Relaxed structures from a DFT study of the etch step (*Si)3Si(CH3) + HF(g) → (*Si)3SiF + CH4(g) (HF replacing CH3) on Si(111), with one CH3 on each top Si atom

They can include metastable forms, forms that only their symmetry keeps from distorting, and reference structures, such as a clean host or a free molecule. Many lattices were held, and may come from another functional. Learned potentials proposed many of the starting structures, and made any amorphous part.

A slab (9 C, 1 F, 37 H and 54 Si atoms), relaxed in r2SCAN+rVV10 with the first 27 atoms held:
101
Lattice="11.531 0 0 -5.7655 9.9861 0 0 0 27.5" pbc="T T F"
H 1.919 1.111 6
H 5.762 1.111 6
H 9.606 1.111 6
H -0.003 4.44 6
H 3.841 4.44 6
H 7.684 4.44 6
H -1.925 7.769 6
H 1.919 7.769 6
H 5.762 7.769 6
Si 1.922 1.11 7.495
Si 5.765 1.11 7.495
Si 9.609 1.11 7.495
Si 0 4.438 7.495
Si 3.844 4.438 7.495
Si 7.687 4.438 7.495
Si -1.922 7.767 7.495
Si 1.922 7.767 7.495
Si 5.766 7.767 7.495
Si 0 0 8.28
Si 3.844 0 8.28
Si 7.687 0 8.28
Si -1.922 3.329 8.28
Si 1.922 3.329 8.28
Si 5.766 3.329 8.28
Si -3.844 6.657 8.28
Si 0 6.657 8.28
Si 3.844 6.657 8.28
Si 0 0 10.626
Si 7.688 0 10.628
Si -1.922 3.329 10.628
Si 1.921 3.328 10.627
Si 5.766 3.327 10.628
Si -3.843 6.657 10.627
Si -0.002 6.659 10.627
Si 3.844 6.657 10.627
Si -1.923 9.985 10.627
Si -0.001 2.218 11.411
Si 3.844 2.217 11.409
Si 7.688 2.218 11.413
Si -1.922 5.547 11.413
Si 1.921 5.548 11.407
Si 5.767 5.547 11.409
Si -3.845 8.876 11.412
Si 0 8.878 11.413
Si 3.845 8.876 11.411
Si -0.003 2.217 13.759
Si 3.841 2.21 13.756
Si 7.688 2.218 13.762
Si -1.925 5.548 13.761
Si 5.77 5.547 13.757
Si 1.913 5.551 13.754
Si -3.846 8.873 13.761
Si -0.002 8.877 13.762
Si 3.844 8.876 13.76
Si 1.918 1.106 14.55
Si -0.002 4.436 14.549
Si 3.839 4.436 14.518
Si 1.922 7.768 14.549
Si 5.767 1.109 14.555
Si 9.609 1.107 14.553
Si 7.689 4.435 14.555
Si -1.923 7.766 14.553
Si 5.764 7.764 14.554
C 3.859 4.433 16.432
C 1.921 1.106 16.455
C 5.768 1.113 16.46
C 9.613 1.107 16.458
C 0.012 4.44 16.454
C 7.705 4.435 16.458
C -1.923 7.769 16.458
C 1.927 7.769 16.455
C 5.764 7.758 16.46
H 2.526 0.284 16.846
H 10.212 0.281 16.849
H 0.907 0.992 16.849
H 2.33 2.039 16.85
H 10.031 2.038 16.85
H 0.616 3.616 16.843
H 4.478 3.595 16.771
H 8.335 3.629 16.843
H 2.853 4.318 16.843
H 0.427 5.374 16.841
H 4.285 5.376 16.79
H 2.529 6.946 16.849
H -1.509 8.702 16.849
H 2.342 8.702 16.844
H 6.384 0.3 16.852
H 4.757 0.985 16.856
H 8.599 1.004 16.854
H 6.168 2.051 16.856
H -0.998 4.331 16.856
H 6.704 4.294 16.873
H 8.094 5.379 16.85
H -1.321 6.946 16.852
H 6.36 6.931 16.854
H -2.936 7.66 16.851
H 0.914 7.662 16.851
H 4.749 7.658 16.853
H 6.182 8.688 16.855
H 4.639 4.449 18.487
F 5.163 4.418 19.253

A slab (9 C, 1 F, 37 H and 54 Si atoms), relaxed in r2SCAN+rVV10 with the first 27 atoms held:
101
Lattice="11.531 0 0 -5.7655 9.9861 0 0 0 27.5" pbc="T T F"
H 1.919 1.111 6
H 5.762 1.111 6
H 9.606 1.111 6
H -0.003 4.44 6
H 3.841 4.44 6
H 7.684 4.44 6
H -1.925 7.769 6
H 1.919 7.769 6
H 5.762 7.769 6
Si 1.922 1.11 7.495
Si 5.765 1.11 7.495
Si 9.609 1.11 7.495
Si 0 4.438 7.495
Si 3.844 4.438 7.495
Si 7.687 4.438 7.495
Si -1.922 7.767 7.495
Si 1.922 7.767 7.495
Si 5.766 7.767 7.495
Si 0 0 8.28
Si 3.844 0 8.28
Si 7.687 0 8.28
Si -1.922 3.329 8.28
Si 1.922 3.329 8.28
Si 5.766 3.329 8.28
Si -3.844 6.657 8.28
Si 0 6.657 8.28
Si 3.844 6.657 8.28
Si 0.001 0.001 10.627
Si 7.686 0 10.629
Si -1.923 3.33 10.628
Si 1.918 3.329 10.625
Si 5.768 3.328 10.625
Si -3.84 6.662 10.628
Si -0.004 6.659 10.63
Si 3.843 6.661 10.625
Si -1.921 9.982 10.628
Si -0.001 2.219 11.412
Si 3.843 2.219 11.396
Si 7.688 2.218 11.414
Si -1.923 5.547 11.421
Si 1.923 5.548 11.404
Si 5.766 5.549 11.399
Si -3.844 8.88 11.42
Si 0.002 8.877 11.421
Si 3.845 8.879 11.412
Si 3.845 2.199 13.741
Si 5.782 5.561 13.745
Si -0.001 2.22 13.76
Si 7.686 2.219 13.762
Si -1.926 5.546 13.773
Si 1.907 5.553 13.754
Si -3.844 8.883 13.773
Si 0.001 8.873 13.773
Si 3.843 8.877 13.761
Si 3.85 4.434 14.464
Si 1.921 1.118 14.558
Si 5.765 1.109 14.551
Si 9.61 1.11 14.551
Si -0.001 4.436 14.555
Si 7.683 4.434 14.558
Si -1.924 7.766 14.563
Si 1.927 7.766 14.559
Si 5.764 7.77 14.553
F 3.86 4.427 16.103
C 5.704 1.162 16.448
C 9.615 1.112 16.454
C 1.946 1.161 16.462
C 0.051 4.45 16.454
C 7.639 4.432 16.462
C 1.95 7.746 16.461
C 5.756 7.717 16.452
C -1.925 7.765 16.469
H 10.236 0.301 16.844
H 4.713 0.871 16.805
H 8.605 0.98 16.848
H 2.413 2.084 16.819
H 10.008 2.054 16.844
H 5.898 2.174 16.812
H 0.768 3.712 16.825
H 6.607 4.372 16.823
H 0.369 5.428 16.823
H 2.549 6.909 16.831
H 6.436 6.945 16.819
H 4.757 7.476 16.827
H 2.512 0.317 16.866
H 6.435 0.484 16.897
H 0.934 1.112 16.87
H 8.191 3.581 16.867
H -0.929 4.227 16.884
H 8.086 5.345 16.865
H -1.331 6.936 16.862
H 0.94 7.644 16.865
H -2.942 7.664 16.859
H -1.506 8.695 16.862
H 2.377 8.671 16.858
H 6.066 8.674 16.882
H 2.502 4.896 18.551
H 4.15 5.543 18.725
H 3.864 3.797 18.858
C 3.451 4.782 19.075
H 3.297 4.889 20.148

A slab (9 C, 1 F, 37 H and 54 Si atoms), relaxed in r2SCAN+rVV10 with the first 27 atoms held:
101
Lattice="11.531 0 0 -5.7655 9.9861 0 0 0 27.5" pbc="T T F"
H 1.919 1.111 6
H 5.762 1.111 6
H 9.606 1.111 6
H -0.003 4.44 6
H 3.841 4.44 6
H 7.684 4.44 6
H -1.925 7.769 6
H 1.919 7.769 6
H 5.762 7.769 6
Si 1.922 1.11 7.495
Si 5.765 1.11 7.495
Si 9.609 1.11 7.495
Si 0 4.438 7.495
Si 3.844 4.438 7.495
Si 7.687 4.438 7.495
Si -1.922 7.767 7.495
Si 1.922 7.767 7.495
Si 5.766 7.767 7.495
Si 0 0 8.28
Si 3.844 0 8.28
Si 7.687 0 8.28
Si -1.922 3.329 8.28
Si 1.922 3.329 8.28
Si 5.766 3.329 8.28
Si -3.844 6.657 8.28
Si 0 6.657 8.28
Si 3.844 6.657 8.28
Si 0 0 10.627
Si -1.922 3.328 10.628
Si 1.921 3.329 10.628
Si 5.766 3.327 10.627
Si -3.842 6.656 10.628
Si -0.001 6.658 10.627
Si 3.844 6.657 10.628
Si -1.922 9.984 10.627
Si 1.922 9.985 10.628
Si 0.001 2.218 11.413
Si 3.844 2.216 11.408
Si 7.689 2.217 11.412
Si -1.921 5.546 11.414
Si 1.922 5.548 11.409
Si 5.767 5.546 11.409
Si -3.844 8.875 11.412
Si 0 8.877 11.412
Si 3.845 8.876 11.412
Si 0 2.218 13.762
Si 3.846 2.207 13.755
Si 7.69 2.215 13.76
Si -1.918 5.544 13.763
Si 1.92 5.548 13.756
Si 5.775 5.548 13.757
Si -3.843 8.872 13.761
Si 0 8.872 13.76
Si 3.844 8.874 13.759
Si 3.849 4.432 14.518
Si 1.921 1.105 14.551
Si 5.77 1.104 14.551
Si 9.611 1.106 14.552
Si 0.004 4.435 14.557
Si 7.693 4.433 14.552
Si -1.921 7.763 14.552
Si 1.923 7.766 14.551
Si 5.765 7.765 14.552
C 3.824 4.434 16.43
C 1.924 1.098 16.456
C 5.764 1.111 16.456
C 9.611 1.107 16.457
C 0.008 4.434 16.464
C 7.691 4.433 16.457
C -1.92 7.76 16.457
C 1.917 7.779 16.453
C 5.764 7.757 16.457
H 2.526 0.273 16.844
H 0.91 0.985 16.848
H 4.748 1.005 16.845
H 8.596 1.002 16.849
H 6.179 2.044 16.845
H 10.027 2.038 16.849
H 4.443 3.635 16.844
H 8.293 3.609 16.849
H 2.789 4.283 16.756
H 6.677 4.322 16.85
H 4.196 5.396 16.799
H -1.316 6.938 16.848
H 6.362 6.929 16.848
H -2.934 7.648 16.849
H 0.906 7.653 16.847
H 2.31 8.724 16.839
H 6.362 0.287 16.854
H 10.208 0.28 16.851
H 2.334 2.028 16.857
H 0.585 3.592 16.857
H -1.009 4.347 16.856
H 0.442 5.354 16.865
H 8.102 5.366 16.85
H 2.531 6.976 16.866
H 4.749 7.656 16.851
H -1.51 8.693 16.851
H 6.182 8.686 16.854
H 3.108 5.071 18.428
F 2.693 5.475 19.154

A slab (9 C, 1 F, 37 H and 54 Si atoms), relaxed in r2SCAN+rVV10 with the first 27 atoms held:
101
Lattice="11.531 0 0 -5.7655 9.9861 0 0 0 27.5" pbc="T T F"
H 1.919 1.111 6
H 5.762 1.111 6
H 9.606 1.111 6
H -0.003 4.44 6
H 3.841 4.44 6
H 7.684 4.44 6
H -1.925 7.769 6
H 1.919 7.769 6
H 5.762 7.769 6
Si 1.922 1.11 7.495
Si 5.765 1.11 7.495
Si 9.609 1.11 7.495
Si 0 4.438 7.495
Si 3.844 4.438 7.495
Si 7.687 4.438 7.495
Si -1.922 7.767 7.495
Si 1.922 7.767 7.495
Si 5.766 7.767 7.495
Si 0 0 8.28
Si 3.844 0 8.28
Si 7.687 0 8.28
Si -1.922 3.329 8.28
Si 1.922 3.329 8.28
Si 5.766 3.329 8.28
Si -3.844 6.657 8.28
Si 0 6.657 8.28
Si 3.844 6.657 8.28
Si -0.001 0.001 10.627
Si 7.687 0.001 10.628
Si -1.922 3.33 10.628
Si 1.921 3.329 10.627
Si 5.766 3.329 10.628
Si -3.843 6.659 10.627
Si -0.002 6.659 10.627
Si 3.843 6.659 10.627
Si -1.922 9.985 10.627
Si 0 2.219 11.412
Si 3.844 2.218 11.408
Si 7.688 2.22 11.412
Si -1.923 5.549 11.412
Si 1.921 5.549 11.408
Si 5.767 5.549 11.408
Si -3.844 8.878 11.413
Si 0.001 8.878 11.413
Si 3.844 8.878 11.412
Si 0 2.222 13.761
Si 3.846 2.214 13.755
Si 7.69 2.22 13.76
Si -1.92 5.551 13.761
Si 1.919 5.552 13.756
Si 5.777 5.555 13.755
Si -3.84 8.882 13.762
Si 0.002 8.877 13.762
Si 3.844 8.879 13.761
Si 3.851 4.441 14.515
Si 1.922 1.115 14.555
Si 5.77 1.11 14.551
Si 9.611 1.111 14.553
Si 0.001 4.439 14.553
Si 7.692 4.439 14.552
Si -1.92 7.769 14.553
Si 1.925 7.768 14.555
Si 5.768 7.773 14.55
C 3.831 4.438 16.428
C 1.923 1.116 16.461
C 5.766 1.11 16.456
C 9.608 1.108 16.458
C -0.014 4.437 16.456
C 7.68 4.44 16.457
C -1.921 7.768 16.458
C 1.924 7.762 16.461
C 5.768 7.77 16.456
H 5.159 0.289 16.847
H 9.008 0.281 16.847
H 6.779 0.994 16.85
H -0.638 3.626 16.839
H 3.216 3.599 16.77
H 7.069 3.62 16.844
H 4.837 4.329 16.84
H -0.408 5.377 16.85
H 3.404 5.382 16.781
H 7.272 5.377 16.845
H -2.524 6.944 16.849
H 5.161 6.95 16.85
H 6.782 7.655 16.849
H 5.361 8.705 16.849
H 1.327 0.287 16.852
H 2.937 1.011 16.856
H 10.621 1.003 16.853
H 1.501 2.044 16.859
H 5.359 2.045 16.851
H 9.19 2.039 16.851
H 0.987 4.302 16.871
H 8.689 4.323 16.858
H 1.326 6.936 16.855
H -0.907 7.655 16.85
H 2.939 7.661 16.855
H -2.331 8.701 16.851
H 1.507 8.693 16.855
H 2.986 4.484 18.459
F 2.444 4.469 19.213

A slab (9 C, 1 F, 37 H and 54 Si atoms), relaxed in r2SCAN+rVV10 with the first 27 atoms held:
101
Lattice="11.531 0 0 -5.7655 9.9861 0 0 0 27.5" pbc="T T F"
H 1.919 1.111 6
H 5.762 1.111 6
H 9.606 1.111 6
H -0.003 4.44 6
H 3.841 4.44 6
H 7.684 4.44 6
H -1.925 7.769 6
H 1.919 7.769 6
H 5.762 7.769 6
Si 1.922 1.11 7.495
Si 5.765 1.11 7.495
Si 9.609 1.11 7.495
Si 0 4.438 7.495
Si 3.844 4.438 7.495
Si 7.687 4.438 7.495
Si -1.922 7.767 7.495
Si 1.922 7.767 7.495
Si 5.766 7.767 7.495
Si 0 0 8.28
Si 3.844 0 8.28
Si 7.687 0 8.28
Si -1.922 3.329 8.28
Si 1.922 3.329 8.28
Si 5.766 3.329 8.28
Si -3.844 6.657 8.28
Si 0 6.657 8.28
Si 3.844 6.657 8.28
Si 0 0.002 10.626
Si 3.843 0.002 10.627
Si 7.688 0.002 10.627
Si -1.921 3.331 10.627
Si 1.921 3.331 10.627
Si 5.765 3.331 10.628
Si -3.844 6.659 10.628
Si -0.001 6.657 10.628
Si 3.843 6.659 10.628
Si 0.001 2.22 11.412
Si 3.843 2.221 11.409
Si 7.688 2.221 11.409
Si -1.923 5.548 11.413
Si 1.923 5.549 11.413
Si 5.765 5.55 11.413
Si -3.844 8.878 11.412
Si 0 8.877 11.407
Si 3.845 8.878 11.411
Si 0.003 2.221 13.762
Si 3.84 2.225 13.757
Si 7.695 2.225 13.756
Si -1.923 5.548 13.762
Si 1.922 5.548 13.761
Si 5.764 5.551 13.761
Si -3.845 8.879 13.761
Si 0.001 8.87 13.754
Si 3.846 8.877 13.759
Si 5.769 1.108 14.518
Si 9.613 1.11 14.55
Si -1.923 7.768 14.549
Si 1.925 7.767 14.549
Si 1.924 1.11 14.555
Si 0 4.44 14.553
Si 3.844 4.442 14.555
Si 7.685 4.442 14.555
Si 5.767 7.768 14.554
C 5.755 1.12 16.432
C 1.929 1.113 16.462
C 9.612 1.114 16.455
C 0.001 4.442 16.458
C 7.684 4.439 16.46
C 3.838 4.452 16.459
C -1.921 7.768 16.454
C 1.919 7.776 16.454
C 5.766 7.772 16.458
H 6.36 0.309 16.843
H 10.217 0.293 16.848
H 4.722 1 16.776
H 8.599 1 16.849
H 10.02 2.049 16.846
H 6.157 2.076 16.784
H 0.413 5.375 16.85
H 4.237 5.394 16.845
H -1.317 6.946 16.846
H -2.935 7.654 16.846
H 0.904 7.666 16.843
H 2.33 8.712 16.843
H 6.182 8.705 16.849
H 2.515 0.278 16.855
H 0.914 1.019 16.856
H 2.355 2.039 16.858
H 0.604 3.62 16.851
H 4.447 3.645 16.871
H 8.283 3.613 16.852
H -1.013 4.332 16.851
H 2.825 4.333 16.851
H 6.67 4.337 16.857
H 8.102 5.369 16.854
H 6.365 6.947 16.853
H 2.52 6.956 16.854
H 4.752 7.667 16.851
H -1.513 8.701 16.851
H 5.233 1.758 18.469
F 4.935 2.176 19.242

A slab (8 C, 1 F, 33 H and 54 Si atoms), relaxed in r2SCAN+rVV10 with the first 27 atoms held:
96
Lattice="11.531 0 0 -5.7655 9.9861 0 0 0 27.5" pbc="T T F"
H 1.919 1.111 6
H 5.762 1.111 6
H 9.606 1.111 6
H -0.003 4.44 6
H 3.841 4.44 6
H 7.684 4.44 6
H -1.925 7.769 6
H 1.919 7.769 6
H 5.762 7.769 6
Si 1.922 1.11 7.495
Si 5.765 1.11 7.495
Si 9.609 1.11 7.495
Si 0 4.438 7.495
Si 3.844 4.438 7.495
Si 7.687 4.438 7.495
Si -1.922 7.767 7.495
Si 1.922 7.767 7.495
Si 5.766 7.767 7.495
Si 0 0 8.28
Si 3.844 0 8.28
Si 7.687 0 8.28
Si -1.922 3.329 8.28
Si 1.922 3.329 8.28
Si 5.766 3.329 8.28
Si -3.844 6.657 8.28
Si 0 6.657 8.28
Si 3.844 6.657 8.28
Si 0.002 0 10.627
Si 7.687 -0.001 10.628
Si -1.922 3.33 10.628
Si 1.92 3.327 10.625
Si 5.769 3.326 10.625
Si -3.84 6.659 10.628
Si -0.003 6.659 10.628
Si 3.845 6.66 10.625
Si -1.921 9.982 10.628
Si -0.001 2.218 11.412
Si 3.845 2.219 11.401
Si 7.69 2.217 11.413
Si -1.921 5.546 11.42
Si 1.924 5.547 11.399
Si 5.766 5.546 11.401
Si -3.844 8.877 11.418
Si 0.002 8.877 11.42
Si 3.846 8.877 11.411
Si 3.848 2.199 13.748
Si 1.909 5.552 13.745
Si 5.784 5.556 13.748
Si 0.001 2.217 13.759
Si 7.688 2.217 13.761
Si -1.922 5.546 13.772
Si -3.842 8.878 13.77
Si 0.004 8.873 13.771
Si 3.846 8.873 13.759
Si 9.611 1.106 14.549
Si 3.848 4.436 14.47
Si 1.922 1.113 14.555
Si 5.769 1.107 14.553
Si 0.004 4.434 14.551
Si 7.688 4.432 14.557
Si -1.921 7.766 14.561
Si 1.929 7.763 14.554
Si 5.767 7.766 14.552
F 3.848 4.438 16.11
C 0.072 4.454 16.449
C 1.94 1.146 16.458
C 5.729 1.149 16.452
C 9.611 1.11 16.453
C 7.652 4.435 16.46
C 1.952 7.732 16.457
C 5.755 7.706 16.451
C -1.92 7.769 16.466
H 10.226 0.296 16.847
H 4.73 0.907 16.822
H 8.599 0.986 16.845
H 10.01 2.05 16.842
H 2.402 2.069 16.821
H 5.982 2.146 16.822
H 0.823 3.75 16.815
H 6.622 4.371 16.825
H 0.349 5.446 16.812
H 2.519 6.87 16.821
H 6.473 6.968 16.816
H 4.77 7.414 16.822
H 2.508 0.303 16.861
H 6.432 0.43 16.883
H 0.926 1.091 16.863
H 8.21 3.586 16.865
H -0.894 4.191 16.889
H 8.096 5.35 16.86
H -1.338 6.932 16.859
H -2.936 7.686 16.859
H 0.939 7.667 16.862
H 2.415 8.638 16.858
H -1.484 8.693 16.856
H 6.017 8.675 16.885
